Relaxed crystal structures

Rb5KO3 (Amm2), relaxed in r2SCAN:
{"group": "Amm2", "cell": {"a": 4.486, "b": 13.138, "c": 7.005}, "sites": [["K", "2a", 0, 0, 0.266], ["Rb", "4d", 0, 0.1368, 0.8762], ["Rb", "2b", 0.5, 0, 0.6098], ["Rb", "4e", 0.5, 0.3119, 0.7421], ["O", "4d", 0, 0.3412, 0.9926], ["O", "2b", 0.5, 0, 0.0215]]}

CsRbO (Pmn21), relaxed in r2SCAN:
{"group": "Pmn2_1", "cell": {"a": 4.522, "b": 5.472, "c": 7.006}, "sites": [["O", "2a", 0, 0.7073, 0], ["Cs", "2a", 0, 0.2137, 0.2445], ["Rb", "2a", 0, 0.2957, 0.7397]]}

CsRb5O3 (Amm2), relaxed in r2SCAN:
{"group": "Amm2", "cell": {"a": 4.644, "b": 13.404, "c": 7.149}, "sites": [["Rb", "2a", 0, 0, 0.268], ["Rb", "4d", 0, 0.1426, 0.8796], ["Cs", "2b", 0.5, 0, 0.6299], ["Rb", "4e", 0.5, 0.3139, 0.7497], ["O", "4d", 0, 0.3347, 1.001], ["O", "2b", 0.5, 0, 0.0274]]}
